Relaxed crystal structures

EuPo (Fm-3m), relaxed in r2SCAN+rVV10:
{"group": "Fm-3m", "cell": {"a": 6.67}, "sites": [["Eu", "4a", 0, 0, 0], ["Po", "4b", 0.5, 0.5, 0.5]]}

EuBr2 (Pnma), relaxed in r2SCAN+rVV10:
{"group": "Pnma", "cell": {"a": 7.883, "b": 4.682, "c": 9.429}, "sites": [["Eu", "4c", 0.2484, 0.25, 0.1168], ["Br", "4c", 0.1434, 0.25, 0.4278], ["Br", "4c", 0.0227, 0.25, 0.8349]]}

EuBr2 (Fm-3m), relaxed in r2SCAN+rVV10:
{"group": "Fm-3m", "cell": {"a": 7.29}, "sites": [["Eu", "4a", 0, 0, 0], ["Br", "8c", 0.25, 0.25, 0.25]]}

EuCl2 (P-62m), relaxed in r2SCAN+rVV10:
{"group": "P-62m", "cell": {"a": 7.628, "c": 4.335}, "sites": [["Eu", "1b", 0, 0, 0.5], ["Eu", "2c", "1/3", "2/3", 0], ["Cl", "3f", 0.257, 0, 0], ["Cl", "3g", 0.5917, 0, 0.5]]}
